Relaxed crystal structures

SiB3 (Imma), relaxed in r2SCAN:
{"group": "Imma", "cell": {"a": 8.363, "b": 12.555, "c": 6.205}, "sites": [["Si", "8h", 0, 0.1545, 0.0025], ["Si", "8i", 0.2315, 0.25, 0.5637], ["B", "8h", 0, 0.0691, 0.7286], ["B", "8h", 0, 0.0744, 0.2764], ["B", "16j", 0.1107, 0.1126, 0.5027], ["B", "16j", 0.1749, 0.0016, 0.3447]]}

Na4SiO4 (P-421c), relaxed in r2SCAN:
{"group": "P-42_1c", "cell": {"a": 6.326, "c": 5.501}, "sites": [["Si", "2a", 0, 0, 0], ["O", "8e", 0.0716, 0.2037, 0.1686], ["Na", "8e", 0.415, 0.2033, 0.9639]]}

KNa3SiO4 (P-1), relaxed in r2SCAN:
{"group": "P-1", "cell": {"a": 5.729, "b": 5.651, "c": 8.661, "alpha": 70.84, "beta": 81.76, "gamma": 67.17}, "sites": [["K", "2i", 0.2265, 0.1391, 0.1501], ["Na", "2i", 0.243, 0.9761, 0.5608], ["Na", "2i", 0.2613, 0.7454, 0.9835], ["Na", "2i", 0.2596, 0.5547, 0.3799], ["Si", "2i", 0.2403, 0.3701, 0.7322], ["O", "2i", 0.0695, 0.1853, 0.8291], ["O", "2i", 0.0493, 0.6612, 0.6206], ["O", "2i", 0.3903, 0.4145, 0.8633], ["O", "2i", 0.4547, 0.2133, 0.6156]]}

Na4Al3HSi3O12 (P-43n), relaxed in r2SCAN:
{"group": "P-43n", "cell": {"a": 8.729}, "sites": [["Na", "8e", 0.1591, 0.1591, 0.1591], ["Al", "6d", 0.25, 0, 0.5], ["Si", "6c", 0.25, 0.5, 0], ["O", "24i", 0.1359, 0.1466, 0.4258], ["H", "2a", 0, 0, 0]]}

Na4Al3HSi3O14 (Cc), relaxed in r2SCAN:
{"group": "Cc", "cell": {"a": 12.464, "b": 12.381, "c": 8.856, "beta": 90.37}, "sites": [["Na", "4a", 0.162, 0.2462, 0.162], ["Na", "4a", 0.8168, 0.2488, 0.1802], ["Na", "4a", -0.0039, 0.4138, 0.824], ["Na", "4a", -0.001, 0.0929, 0.8387], ["Al", "4a", 0.1195, 0.1245, 0.4993], ["Al", "4a", 0.3709, 0.8763, 0.4993], ["Al", "4a", 0.2463, 0.4989, 0.2496], ["Si", "4a", 0.3709, 0.3756, 0.0021], ["Si", "4a", 0.6204, 0.1232, -0.0037], ["Si", "4a", 0.2451, 0.0003, 0.2493], ["O", "4a", 0.1367, 0.2555, 0.4316], ["O", "4a", 0.8548, 0.2449, 0.4335], ["O", "4a", 0.0016, 0.3989, 0.5655], ["O", "4a", 0.9908, 0.1056, 0.5707], ["O", "4a", 0.281, 0.1027, 0.1467], ["O", "4a", 0.7098, 0.397, 0.1478], ["O", "4a", 0.8488, 0.5337, 0.8508], ["O", "4a", 0.1425, 0.9653, 0.8509], ["O", "4a", 0.2864, 0.3898, 0.1395], ["O", "4a", 0.7072, 0.1053, 0.1319], ["O", "4a", 0.1356, 0.5394, 0.8568], ["O", "4a", 0.8531, 0.9619, 0.8656], ["O", "4a", 0.0375, 0.2627, 0.963], ["O", "4a", 0.9819, 0.303, 0.1005], ["H", "4a", 1.0045, 0.3776, 0.1097]]}

Na8Al6HSi6O26Br (P1), relaxed in r2SCAN:
{"group": "P1", "cell": {"a": 8.859, "b": 8.865, "c": 8.893, "alpha": 90.2, "beta": 90.07, "gamma": 89.85}, "sites": [["Na", "1a", 0.17, 0.162, 0.162], ["Na", "1a", 0.815, 0.8097, 0.1864], ["Na", "1a", 0.8337, 0.1688, 0.8197], ["Na", "1a", 0.1625, 0.8401, 0.8348], ["Na", "1a", 0.6812, 0.6791, 0.6863], ["Na", "1a", 0.3145, 0.3143, 0.6854], ["Na", "1a", 0.3157, 0.6793, 0.3203], ["Na", "1a", 0.677, 0.3163, 0.3237], ["Al", "1a", 0.2488, -0.0027, 0.5011], ["Al", "1a", 0.7479, -0.0043, 0.5005], ["Al", "1a", 0.5004, 0.2457, 0.0013], ["Al", "1a", 0.4965, 0.7455, 0.0009], ["Al", "1a", 0.0003, 0.4943, 0.2513], ["Al", "1a", -0.0008, 0.4964, 0.7513], ["Si", "1a", 0.2484, 0.4968, 0.0019], ["Si", "1a", 0.75, 0.4936, 0.0012], ["Si", "1a", -0.0009, 0.2458, 0.4985], ["Si", "1a", -0.0014, 0.7462, 0.5029], ["Si", "1a", 0.4983, -0.0036, 0.2501], ["Si", "1a", 0.4985, -0.0039, 0.7519], ["O", "1a", 0.1391, 0.1463, 0.4352], ["O", "1a", 0.8576, 0.8445, 0.4393], ["O", "1a", 0.8608, 0.1442, 0.5619], ["O", "1a", 0.1364, 0.8495, 0.5652], ["O", "1a", 0.4346, 0.1345, 0.1488], ["O", "1a", 0.5613, 0.8567, 0.1495], ["O", "1a", 0.565, 0.1336, 0.8531], ["O", "1a", 0.4344, 0.8575, 0.8523], ["O", "1a", 0.1487, 0.4304, 0.1397], ["O", "1a", 0.8522, 0.5586, 0.1385], ["O", "1a", 0.8497, 0.4317, 0.8611], ["O", "1a", 0.1466, 0.5611, 0.8642], ["O", "1a", 0.646, 0.6318, 0.9406], ["O", "1a", 0.3534, 0.3603, 0.9381], ["O", "1a", 0.6536, 0.352, 0.0662], ["O", "1a", 0.3466, 0.6375, 0.0665], ["O", "1a", 0.6369, 0.9332, 0.6495], ["O", "1a", 0.3587, 0.0602, 0.652], ["O", "1a", 0.6392, 0.0594, 0.3494], ["O", "1a", 0.3605, 0.9336, 0.3523], ["O", "1a", 0.936, 0.6473, 0.6428], ["O", "1a", 0.0606, 0.348, 0.6376], ["O", "1a", 0.9335, 0.3451, 0.3594], ["O", "1a", 0.0613, 0.6439, 0.3641], ["O", "1a", 0.0239, 0.0478, 0.9613], ["O", "1a", 0.9432, 0.0222, 0.1062], ["H", "1a", 0.8785, 0.1098, 0.1151], ["Br", "1a", 0.4968, 0.4985, 0.5047]]}

Na8Al6HSi6O26F (P1), relaxed in r2SCAN:
{"group": "P1", "cell": {"a": 8.707, "b": 8.699, "c": 8.747, "alpha": 90.08, "beta": 89.96, "gamma": 89.8}, "sites": [["Na", "1a", 0.17, 0.162, 0.162], ["Na", "1a", 0.8466, 0.8383, 0.1617], ["Na", "1a", 0.8448, 0.1629, 0.8251], ["Na", "1a", 0.1602, 0.8495, 0.8498], ["Na", "1a", 0.6618, 0.6557, 0.6597], ["Na", "1a", 0.3521, 0.3463, 0.659], ["Na", "1a", 0.3536, 0.6554, 0.3502], ["Na", "1a", 0.6613, 0.3479, 0.3547], ["Al", "1a", 0.256, 0.0022, 0.5038], ["Al", "1a", 0.7555, -0.0003, 0.5003], ["Al", "1a", 0.5081, 0.2503, 0.0037], ["Al", "1a", 0.5065, 0.7514, 0.0046], ["Al", "1a", 0.0086, 0.5028, 0.2547], ["Al", "1a", 0.0081, 0.5013, 0.7549], ["Si", "1a", 0.2577, 0.5032, 0.0048], ["Si", "1a", 0.7583, 0.4987, 0.0047], ["Si", "1a", 0.0081, 0.2529, 0.5017], ["Si", "1a", 0.0058, 0.751, 0.5048], ["Si", "1a", 0.505, 0.0006, 0.2541], ["Si", "1a", 0.5069, 0.0007, 0.7531], ["O", "1a", 0.1473, 0.1527, 0.4286], ["O", "1a", 0.8667, 0.8492, 0.4288], ["O", "1a", 0.8716, 0.1466, 0.5708], ["O", "1a", 0.1385, 0.8586, 0.5799], ["O", "1a", 0.4316, 0.1357, 0.1483], ["O", "1a", 0.5812, 0.8645, 0.1514], ["O", "1a", 0.5815, 0.1374, 0.8557], ["O", "1a", 0.4325, 0.8652, 0.8574], ["O", "1a", 0.1549, 0.4277, 0.1401], ["O", "1a", 0.8615, 0.5751, 0.1392], ["O", "1a", 0.8615, 0.4254, 0.8681], ["O", "1a", 0.1537, 0.5778, 0.8692], ["O", "1a", 0.6506, 0.6321, 0.9309], ["O", "1a", 0.3643, 0.3689, 0.9298], ["O", "1a", 0.6602, 0.358, 0.0803], ["O", "1a", 0.3595, 0.6394, 0.0809], ["O", "1a", 0.643, 0.9263, 0.6493], ["O", "1a", 0.3706, 0.0757, 0.6504], ["O", "1a", 0.6375, 0.0781, 0.3591], ["O", "1a", 0.3692, 0.9253, 0.3571], ["O", "1a", 0.9323, 0.6472, 0.6408], ["O", "1a", 0.081, 0.3536, 0.6408], ["O", "1a", 0.9311, 0.3598, 0.3703], ["O", "1a", 0.0843, 0.6481, 0.3701], ["O", "1a", -0.0127, 0.0193, 0.9928], ["O", "1a", 0.9245, 0.0845, 0.1377], ["H", "1a", 0.849, 0.1612, 0.1079], ["F", "1a", 0.507, 0.5015, 0.5058]]}

Na8Al6H2Si6O27 (P1), relaxed in r2SCAN:
{"group": "P1", "cell": {"a": 8.727, "b": 8.724, "c": 8.776, "alpha": 90.21, "beta": 90.13, "gamma": 89.97}, "sites": [["Na", "1a", 0.17, 0.162, 0.162], ["Na", "1a", 0.8443, 0.8362, 0.1619], ["Na", "1a", 0.8433, 0.1628, 0.8225], ["Na", "1a", 0.1607, 0.8466, 0.8473], ["Na", "1a", 0.654, 0.6482, 0.6522], ["Na", "1a", 0.346, 0.3397, 0.6726], ["Na", "1a", 0.3479, 0.6668, 0.3436], ["Na", "1a", 0.6727, 0.342, 0.3489], ["Al", "1a", 0.2547, 0.0016, 0.5033], ["Al", "1a", 0.7541, -0.002, 0.4996], ["Al", "1a", 0.5081, 0.2486, 0.0034], ["Al", "1a", 0.5059, 0.7497, 0.0029], ["Al", "1a", 0.0082, 0.5023, 0.2531], ["Al", "1a", 0.0063, 0.5004, 0.7531], ["Si", "1a", 0.2566, 0.5021, 0.0045], ["Si", "1a", 0.7576, 0.4973, 0.0026], ["Si", "1a", 0.008, 0.2516, 0.5008], ["Si", "1a", 0.0036, 0.75, 0.5034], ["Si", "1a", 0.5043, 0.0002, 0.2528], ["Si", "1a", 0.506, -0.0016, 0.7522], ["O", "1a", 0.1477, 0.1526, 0.429], ["O", "1a", 0.864, 0.8473, 0.4288], ["O", "1a", 0.871, 0.1454, 0.5677], ["O", "1a", 0.1366, 0.8581, 0.5774], ["O", "1a", 0.432, 0.1355, 0.148], ["O", "1a", 0.5783, 0.8634, 0.1505], ["O", "1a", 0.5795, 0.1355, 0.8552], ["O", "1a", 0.4329, 0.8626, 0.8556], ["O", "1a", 0.1548, 0.4279, 0.1401], ["O", "1a", 0.8612, 0.5729, 0.1371], ["O", "1a", 0.8596, 0.4256, 0.8653], ["O", "1a", 0.1528, 0.5741, 0.8681], ["O", "1a", 0.649, 0.6299, 0.9303], ["O", "1a", 0.3635, 0.3672, 0.9331], ["O", "1a", 0.6616, 0.3555, 0.0773], ["O", "1a", 0.3574, 0.6401, 0.0781], ["O", "1a", 0.6414, 0.9255, 0.6478], ["O", "1a", 0.3685, 0.0723, 0.6513], ["O", "1a", 0.6383, 0.0755, 0.3572], ["O", "1a", 0.3676, 0.9282, 0.3558], ["O", "1a", 0.9314, 0.6454, 0.6385], ["O", "1a", 0.0785, 0.3517, 0.6411], ["O", "1a", 0.9342, 0.3584, 0.3686], ["O", "1a", 0.0811, 0.6492, 0.3675], ["O", "1a", 0.9873, 0.0185, 0.9891], ["O", "1a", 0.9256, 0.081, 0.1349], ["O", "1a", 0.4901, 0.4848, 0.4899], ["H", "1a", 0.85, 0.1574, 0.1062], ["H", "1a", 0.4242, 0.42, 0.4291]]}

Na8GaAl4HSi6BO26F (P1), relaxed in r2SCAN:
{"group": "P1", "cell": {"a": 8.593, "b": 8.646, "c": 8.619, "alpha": 90.07, "beta": 90.1, "gamma": 89.79}, "sites": [["Na", "1a", 0.17, 0.162, 0.162], ["Na", "1a", 0.8453, 0.8343, 0.1358], ["Na", "1a", 0.8719, 0.1626, 0.8061], ["Na", "1a", 0.1872, 0.8484, 0.8558], ["Na", "1a", 0.6601, 0.6313, 0.6653], ["Na", "1a", 0.3545, 0.3216, 0.6366], ["Na", "1a", 0.3798, 0.6317, 0.3278], ["Na", "1a", 0.6837, 0.3235, 0.3588], ["Al", "1a", 0.2703, 0.9817, 0.5061], ["Al", "1a", 0.7641, 0.9792, 0.4805], ["Ga", "1a", 0.5191, 0.2377, 0.9941], ["B", "1a", 0.5189, 0.7386, 0.9969], ["Al", "1a", 0.0332, 0.499, 0.2435], ["Al", "1a", 0.0083, 0.4961, 0.7489], ["Si", "1a", 0.2809, 0.5051, 0.9829], ["Si", "1a", 0.7592, 0.5008, 0.0085], ["Si", "1a", 0.0199, 0.2403, 0.4934], ["Si", "1a", 0.0173, 0.739, 0.4957], ["Si", "1a", 0.5027, 0.9734, 0.2343], ["Si", "1a", 0.5329, 0.9728, 0.7559], ["O", "1a", 0.1703, 0.1431, 0.4345], ["O", "1a", 0.8853, 0.8377, 0.4047], ["O", "1a", 0.8719, 0.1371, 0.5463], ["O", "1a", 0.1415, 0.8488, 0.5854], ["O", "1a", 0.4223, 0.1102, 0.1318], ["O", "1a", 0.5748, 0.8347, 0.1273], ["O", "1a", 0.6155, 0.1124, 0.8527], ["O", "1a", 0.4646, 0.835, 0.8656], ["O", "1a", 0.1881, 0.4315, 0.1298], ["O", "1a", 0.8801, 0.5729, 0.133], ["O", "1a", 0.852, 0.4291, 0.8605], ["O", "1a", 0.1597, 0.5764, 0.8571], ["O", "1a", 0.648, 0.6388, 0.9422], ["O", "1a", 0.3815, 0.3686, 0.8992], ["O", "1a", 0.6663, 0.3581, 0.0914], ["O", "1a", 0.3878, 0.6442, 0.0527], ["O", "1a", 0.6596, 0.9016, 0.6362], ["O", "1a", 0.3857, 0.0457, 0.6613], ["O", "1a", 0.6436, 0.0502, 0.3334], ["O", "1a", 0.3748, 0.9013, 0.3519], ["O", "1a", 0.9303, 0.6324, 0.6234], ["O", "1a", 0.0774, 0.3361, 0.6456], ["O", "1a", 0.9584, 0.3476, 0.3525], ["O", "1a", 0.1114, 0.6361, 0.3686], ["O", "1a", 1.0036, 0.0184, 0.9829], ["O", "1a", 0.9263, 0.0807, 0.1243], ["H", "1a", 0.8508, 0.1568, 0.0889], ["F", "1a", 0.5187, 0.4764, 0.497]]}
